Relaxed point defects in Ga14Se19 (C2)

Each is one defect in a periodic cell, named by the atoms that it adds and removes. Nearby atoms may have rearranged, and its site needn't be the most stable one. Unless it was free, the lattice is the bulk crystal's, which may come from another functional.

Ga in place of one Se atom (Ga29Se37, charge +2, atomic moments summing to 0.6 μB), loosely relaxed in r2SCAN+rVV10:
66
Lattice="-6.1357 6.7411 -9.2887 -6.1357 -6.7411 -9.2887 -13.0323 0 0.2334" pbc="T T T"
Ga -13.404 0.338 -17.835
Ga -22.077 1.148 -16.216
Se -13.187 -1.496 -16.095
Se -17.057 -0.279 -15.611
Ga -15.408 -2.085 -15.282
Se -19.929 1.451 -15.326
Se -10.729 0.668 -14.703
Ga -16.576 1.508 -14.083
Se -18.971 -2.439 -13.746
Se -14.353 0.566 -13.216
Se -15.051 -2.824 -13.055
Ga -9.46 1.571 -12.802
Ga -9.424 -2.139 -12.5
Ga -13.17 2.583 -12.478
Ga -19.536 -4.091 -12.19
Se -17.932 1.141 -12.058
Se -20.968 -0.166 -11.986
Se -11.71 -1.552 -11.787
Ga -15.677 1.06 -11.196
Se -11.178 2.174 -11.137
Se -17.592 -4.613 -10.885
Ga -12.031 -3.718 -10.786
Se -8.262 -3.486 -10.814
Se -14.77 3.314 -10.781
Ga -18.563 3.046 -10.646
Se -7.781 2.752 -10.046
Se -14.268 -3.965 -9.865
Ga -11.586 0.02 -9.929
Ga -7.359 0.301 -9.754
Se -9.272 6.186 -9.844
Se -15.768 -0.621 -9.565
Ga -11.395 -6.455 -8.798
Se -9.485 -0.505 -8.679
Se -10.896 -4.006 -8.596
Se -15.937 6.189 -8.605
Ga -13.611 0.046 -8.48
Ga -17.946 0.313 -8.466
Se -17.463 2.789 -8.486
Ga -6.698 3.113 -7.819
Ga -13.142 -3.751 -7.701
Se -10.477 3.325 -7.683
Se -16.968 -3.396 -7.612
Se -14.121 2.182 -7.408
Ga -9.438 1.208 -6.98
Se -13.339 -1.572 -6.637
Ga -8.104 -4.538 -6.508
Se -4.185 -0.067 -6.323
Se -7.203 1.38 -6.29
Ga -15.633 -1.917 -6.155
Ga -12.198 2.709 -6.05
Ga -4.785 -3.637 -5.591
Ga -15.701 1.836 -5.542
Se -3.683 3.941 -5.454
Se -10.261 -2.937 -5.335
Se -11.085 0.652 -5.254
Se -6.825 -2.651 -5.066
Se -3.014 -2.762 -4.087
Se -14.522 0.634 -3.776
Ga -9.9 1.796 -3.457
Ga -9.882 -2.004 -3.086
Se -5.367 1.333 -3.041
Se -8.383 -0.096 -2.919
Se -12.182 -1.582 -2.405
Ga -3.165 1.119 -2.272
Ga -7.714 0.291 -0.478
Ga -11.999 0.032 -0.417

Se in place of one Ga atom (Ga27Se39, charge +1), loosely relaxed in r2SCAN+rVV10:
66
Lattice="-6.1357 6.7411 -9.2887 -6.1357 -6.7411 -9.2887 -13.0323 0 0.2334" pbc="T T T"
Ga -13.186 0.006 -17.853
Ga -22.151 1.137 -16.086
Se -13.112 -1.593 -15.993
Se -16.828 -0.024 -15.391
Se -19.948 1.243 -15.337
Ga -15.449 -1.922 -15.225
Ga -15.358 1.736 -14.861
Se -10.756 0.613 -14.58
Se -19.125 -2.345 -13.806
Se -15.036 -2.823 -13.051
Se -14.075 0.702 -13.05
Se -21.556 3.909 -12.915
Ga -9.546 1.802 -12.815
Ga -13.022 2.75 -12.268
Ga -19.537 -4 -12.215
Ga -9.431 -2.018 -12.217
Se -18.015 1.371 -12.137
Se -21.043 -0.077 -12.001
Se -11.725 -1.471 -11.625
Ga -15.798 1.227 -11.401
Se -17.61 -4.561 -10.893
Se -11.081 2.236 -10.927
Ga -12.138 -3.624 -10.716
Se -8.184 -3.447 -10.721
Se -14.806 3.411 -10.725
Ga -18.578 3.034 -10.574
Se -14.418 -3.76 -9.867
Se -7.796 2.731 -9.931
Se -8.905 6.046 -9.879
Ga -11.595 0.158 -9.751
Ga -7.356 0.29 -9.754
Se -15.804 -0.486 -9.711
Se -11.127 -4.625 -8.703
Se -9.513 -0.526 -8.61
Ga -17.917 0.304 -8.553
Se -15.993 6.208 -8.563
Ga -13.732 0.036 -8.464
Se -17.502 2.771 -8.357
Ga -6.734 3.003 -7.722
Ga -13.288 -3.889 -7.648
Se -10.48 3.397 -7.615
Se -7.634 -4.614 -7.457
Se -17.021 -3.475 -7.52
Se -14.237 2.222 -7.356
Ga -9.498 1.231 -6.942
Se -13.476 -1.67 -6.682
Se -7.264 1.261 -6.226
Ga -5.74 -4.059 -6.124
Se -17.222 -0.21 -6.135
Ga -12.251 2.783 -6.069
Ga -15.76 -2.181 -5.877
Ga -15.685 1.542 -5.54
Se -10.124 -2.808 -5.382
Se -11.223 0.699 -5.279
Se -4.23 3.209 -4.772
Se -6.251 -2.388 -4.56
Se -14.396 0.629 -3.736
Ga -9.982 1.85 -3.535
Ga -9.872 -2.067 -3.157
Se -5.103 1.541 -3.146
Se -8.476 -0.014 -3.016
Se -12.113 -1.557 -2.309
Ga -2.884 1.055 -2.09
Ga -8.219 0.545 -0.68
Ga -11.958 0.038 -0.447
Se -5.878 0.077 -0.295

Se in place of one Ga atom (Ga27Se39, charge +3), relaxed in r2SCAN+rVV10:
66
Lattice="-6.1357 6.7411 -9.2887 -6.1357 -6.7411 -9.2887 -13.0323 0 0.2334" pbc="T T T"
Ga -13.11 -0.082 -17.69
Ga -22.135 1.228 -16.061
Se -13.23 -1.686 -15.796
Se -16.994 0.014 -15.661
Ga -15.618 -1.984 -15.509
Se -19.95 1.404 -15.272
Ga -15.383 1.801 -14.941
Se -10.749 0.63 -14.604
Se -21.703 -2.621 -14.429
Se -18.977 -2.549 -13.81
Se -16.265 -2.579 -13.207
Se -14.24 0.625 -13.133
Ga -9.545 1.799 -12.814
Se -21.644 3.959 -12.85
Ga -9.267 -2.032 -12.379
Ga -13.096 2.672 -12.332
Ga -19.528 -4.206 -12.07
Se -18.067 1.393 -12.119
Se -11.652 -1.701 -11.966
Se -21.001 -0.026 -11.937
Ga -15.866 1.224 -11.387
Se -11.18 2.068 -10.998
Ga -12.071 -3.69 -10.76
Se -17.608 -4.643 -10.75
Se -8.203 -3.477 -10.739
Se -14.813 3.377 -10.732
Ga -18.634 3.036 -10.53
Ga -11.628 -0.104 -9.984
Se -14.342 -3.764 -9.877
Se -7.844 2.708 -9.858
Se -8.682 5.933 -9.887
Ga -14.194 -6.199 -9.85
Se -15.909 -0.531 -9.735
Ga -7.356 0.27 -9.731
Se -11.505 -6.369 -8.985
Se -9.543 -0.633 -8.683
Ga -13.743 -0.149 -8.63
Se -11.023 -4.051 -8.518
Ga -17.941 0.323 -8.469
Se -15.848 6.208 -8.453
Se -17.548 2.806 -8.307
Se -10.562 3.244 -7.783
Ga -6.782 2.955 -7.665
Ga -13.321 -3.713 -7.572
Se -14.177 2.072 -7.578
Se -7.622 -4.65 -7.476
Se -17.048 -3.38 -7.485
Ga -9.537 1.081 -6.975
Se -13.603 -1.549 -6.636
Se -4.253 -0.007 -6.244
Ga -12.273 2.525 -6.249
Ga -5.743 -4.048 -6.114
Se -7.399 1.316 -6.07
Ga -15.887 -2.055 -5.785
Ga -15.592 1.685 -5.621
Se -10.259 -2.819 -5.341
Se -11.257 0.545 -5.282
Se -6.363 -2.405 -4.572
Se -14.463 0.594 -3.753
Ga -10.127 1.722 -3.477
Ga -9.9 -2.083 -3.109
Se -8.476 0.013 -2.945
Se -5.299 0.96 -2.462
Se -12.127 -1.545 -2.23
Ga -2.908 0.994 -2.054
Ga -11.862 -0.092 -0.29

Se in place of one Ga atom (Ga27Se39, charge -1), loosely relaxed in r2SCAN+rVV10:
66
Lattice="-6.1357 6.7411 -9.2887 -6.1357 -6.7411 -9.2887 -13.0323 0 0.2334" pbc="T T T"
Ga -13.151 0.021 -17.788
Ga -22.085 1.179 -16.091
Se -13.123 -1.596 -15.947
Se -16.819 -0.014 -15.52
Se -19.891 1.242 -15.34
Ga -15.479 -1.91 -15.207
Ga -15.397 1.748 -14.905
Se -10.726 0.612 -14.603
Se -19.094 -2.372 -13.788
Se -14.11 0.713 -13.07
Se -15.111 -2.803 -13.029
Se -21.607 3.887 -12.887
Ga -9.557 1.76 -12.787
Ga -9.456 -2.107 -12.4
Ga -19.588 -4.036 -12.212
Ga -13.028 2.738 -12.248
Se -18.025 1.369 -12.132
Se -21.074 -0.115 -11.976
Se -11.757 -1.613 -11.713
Ga -15.809 1.217 -11.388
Se -17.652 -4.559 -10.87
Se -11.122 2.112 -10.907
Se -8.25 -3.461 -10.761
Se -14.818 3.4 -10.714
Ga -18.593 3.03 -10.567
Ga -11.997 -3.694 -10.508
Se -7.8 2.732 -9.912
Se -8.796 6 -9.851
Se -14.319 -3.912 -9.8
Ga -11.604 -0.054 -9.817
Ga -7.366 0.293 -9.761
Se -15.811 -0.505 -9.705
Se -9.472 -0.505 -8.611
Ga -17.926 0.292 -8.531
Se -15.949 6.2 -8.544
Se -10.897 -3.718 -8.442
Ga -13.702 -0.055 -8.444
Se -17.508 2.767 -8.37
Ga -6.728 3.013 -7.698
Ga -13.095 -3.862 -7.607
Se -10.495 3.427 -7.627
Se -17.023 -3.455 -7.506
Se -7.611 -4.59 -7.444
Se -14.215 2.166 -7.415
Ga -9.52 1.258 -6.964
Se -13.587 -1.659 -6.605
Se -4.223 -0.144 -6.334
Se -7.303 1.3 -6.186
Ga -5.717 -4.07 -6.106
Ga -12.286 2.788 -6.107
Ga -15.833 -2.128 -5.836
Ga -15.732 1.69 -5.536
Se -10.162 -2.801 -5.342
Se -11.262 0.717 -5.309
Se -4.065 3.489 -5.072
Se -6.259 -2.404 -4.541
Se -14.486 0.637 -3.748
Ga -10.062 1.876 -3.536
Ga -9.911 -2.075 -3.128
Se -8.596 -0.001 -3.081
Se -5.345 1.026 -2.571
Se -12.144 -1.544 -2.264
Ga -2.931 1.018 -2.034
Se -5.905 -0.406 -0.711
Ga -8.139 0.395 -0.737
Ga -11.927 0.041 -0.388

Se in place of one Ga atom (Ga27Se39, charge -3), loosely relaxed in r2SCAN+rVV10:
66
Lattice="-6.1357 6.7411 -9.2887 -6.1357 -6.7411 -9.2887 -13.0323 0 0.2334" pbc="T T T"
Ga -13.324 0.035 -17.938
Ga -22.135 1.18 -16.086
Se -13.126 -1.535 -16.021
Se -16.805 -0.015 -15.441
Se -19.951 1.274 -15.298
Ga -15.447 -1.911 -15.178
Ga -15.373 1.751 -14.892
Se -10.76 0.674 -14.553
Se -22.729 -2.739 -14.522
Se -18.938 -2.364 -13.776
Se -14.996 -2.855 -13.034
Se -14.083 0.741 -13.047
Se -21.646 3.951 -12.856
Ga -9.569 1.804 -12.75
Ga -9.492 -2.108 -12.464
Ga -19.57 -4.013 -12.231
Se -8.082 -0.079 -12.187
Ga -13.035 2.785 -12.167
Se -18.068 1.325 -12.13
Se -11.76 -1.675 -11.688
Ga -15.838 1.213 -11.407
Se -17.645 -4.543 -10.876
Se -11.122 2.118 -10.86
Se -8.252 -3.428 -10.833
Se -14.883 3.356 -10.68
Ga -11.962 -3.902 -10.586
Ga -18.596 3.042 -10.606
Se -7.79 2.777 -9.91
Se -14.268 -4.147 -9.794
Ga -11.593 -0.095 -9.841
Ga -7.376 0.319 -9.775
Se -9.161 6.193 -9.774
Se -15.81 -0.529 -9.713
Se -12.483 5.443 -9.336
Se -9.455 -0.505 -8.594
Se -10.899 -3.801 -8.475
Ga -13.684 -0.07 -8.463
Ga -17.922 0.311 -8.541
Se -16.16 6.218 -8.491
Se -17.495 2.781 -8.408
Ga -6.699 3.047 -7.698
Ga -13.094 -3.918 -7.636
Se -10.405 3.394 -7.609
Se -17.043 -3.404 -7.469
Se -7.615 -4.566 -7.446
Se -14.147 2.144 -7.445
Ga -9.462 1.248 -6.925
Se -13.577 -1.693 -6.644
Se -7.225 1.298 -6.208
Ga -5.747 -4.032 -6.082
Se -17.209 -0.065 -6.108
Ga -12.235 2.795 -6.129
Ga -15.818 -2.081 -5.822
Ga -15.708 1.818 -5.546
Se -10.185 -2.821 -5.32
Se -11.205 0.718 -5.275
Se -6.276 -2.379 -4.499
Se -14.483 0.688 -3.781
Ga -9.981 1.836 -3.478
Ga -9.876 -2.056 -3.119
Se -5.256 1.376 -3.051
Se -8.526 -0.037 -2.986
Se -12.141 -1.536 -2.299
Ga -3.117 1.054 -2.154
Ga -7.997 0.103 -0.552
Ga -12.03 0.082 -0.42

Se in place of one Ga atom (Ga27Se39, charge -2, atomic moments summing to 0.6 μB), loosely relaxed in r2SCAN+rVV10:
66
Lattice="-6.1357 6.7411 -9.2887 -6.1357 -6.7411 -9.2887 -13.0323 0 0.2334" pbc="T T T"
Ga -13.359 -0.002 -17.898
Ga -22.121 1.178 -16.094
Se -13.146 -1.552 -15.995
Se -16.805 -0.016 -15.424
Se -19.932 1.246 -15.322
Ga -15.466 -1.924 -15.145
Ga -15.365 1.749 -14.884
Se -9.758 -2.779 -14.728
Se -10.746 0.66 -14.568
Se -18.963 -2.382 -13.759
Se -15.023 -2.856 -13.001
Se -14.069 0.733 -13.046
Se -21.632 3.934 -12.872
Ga -9.546 1.788 -12.764
Ga -9.478 -2.085 -12.46
Ga -19.595 -4.027 -12.212
Ga -13.007 2.771 -12.204
Se -18.011 1.348 -12.123
Se -21.079 -0.084 -11.954
Se -11.756 -1.641 -11.701
Ga -15.792 1.203 -11.382
Se -17.673 -4.568 -10.857
Se -11.106 2.117 -10.873
Se -8.285 -3.44 -10.819
Se -14.836 3.388 -10.694
Ga -11.974 -3.839 -10.595
Ga -18.58 3.032 -10.583
Se -7.783 2.774 -9.906
Se -14.282 -4.071 -9.791
Ga -11.585 -0.084 -9.833
Ga -7.37 0.317 -9.763
Se -9.192 6.145 -9.824
Se -15.794 -0.518 -9.695
Se -12.335 5.655 -9.464
Se -9.453 -0.513 -8.597
Se -10.901 -3.815 -8.488
Ga -17.919 0.31 -8.527
Se -16.12 6.212 -8.523
Ga -13.668 -0.075 -8.445
Se -17.487 2.783 -8.387
Ga -6.7 3.038 -7.691
Ga -13.085 -3.904 -7.622
Se -10.426 3.387 -7.58
Se -7.619 -4.585 -7.457
Se -17.028 -3.416 -7.48
Se -14.151 2.135 -7.423
Ga -9.471 1.234 -6.925
Se -13.564 -1.688 -6.62
Se -4.192 -0.074 -6.332
Se -7.24 1.299 -6.197
Ga -5.735 -4.049 -6.104
Ga -12.247 2.764 -6.092
Ga -15.817 -2.081 -5.829
Ga -15.728 1.801 -5.538
Se -10.162 -2.816 -5.333
Se -11.214 0.695 -5.269
Se -6.268 -2.387 -4.53
Se -14.513 0.671 -3.759
Ga -10.017 1.839 -3.473
Ga -9.875 -2.056 -3.131
Se -8.534 -0.026 -3.02
Se -5.321 1.347 -3.008
Se -12.144 -1.557 -2.315
Ga -3.152 1.079 -2.171
Ga -8.057 0.224 -0.624
Ga -12.055 0.036 -0.438
